Relaxed crystal structures

Zr6Tc5Pt (Immm), relaxed in r2SCAN:
{"group": "Immm", "cell": {"a": 4.648, "b": 6.565, "c": 13.925}, "sites": [["Zr", "4g", 0, 0.2431, 0], ["Zr", "8l", 0, 0.2534, 0.3307], ["Tc", "2b", 0, 0.5, 0.5], ["Tc", "4i", 0, 0, 0.1665], ["Tc", "4j", 0.5, 0, 0.3352], ["Pt", "2c", 0.5, 0.5, 0]]}

Zr6PdZn (Pm-3), relaxed in PBEsol:
{"group": "Pm-3", "cell": {"a": 5.413}, "sites": [["Zr", "6f", 0.2494, 0, 0.5], ["Pd", "1a", 0, 0, 0], ["Zn", "1b", 0.5, 0.5, 0.5]]}
